Relaxed structures from a DFT study of the gas-phase oxidative addition Ru(C2H5)Cp(CO) + HI → RuH(C2H5)CpI(CO)

They can include metastable forms and fragments. Learned potentials proposed many of the starting structures.

A free molecule (8 C, 11 H, 1 I, 1 O and 1 Ru atoms, singlet), relaxed in ωB97X-D3(BJ):
22
pbc="F F F"
Ru 0.452 0.633 -0.346
C 0.972 -1.476 -0.268
H 0.456 -1.915 -1.133
H 2.045 -1.582 -0.469
C 0.599 -2.193 1.024
H 1.081 -1.745 1.909
H 0.922 -3.248 0.98
H -0.487 -2.199 1.211
C -1.063 1.868 0.618
H -0.814 2.635 1.35
C -1.345 0.491 0.901
H -1.355 0.027 1.886
C -1.668 -0.15 -0.338
H -1.917 -1.201 -0.47
C -1.567 0.811 -1.377
H -1.698 0.62 -2.44
C -1.192 2.059 -0.795
H -1.03 2.989 -1.338
C 1.869 0.633 0.853
O 2.737 0.637 1.596
H 1.313 1.906 -0.668
I 1.689 0.401 -2.687
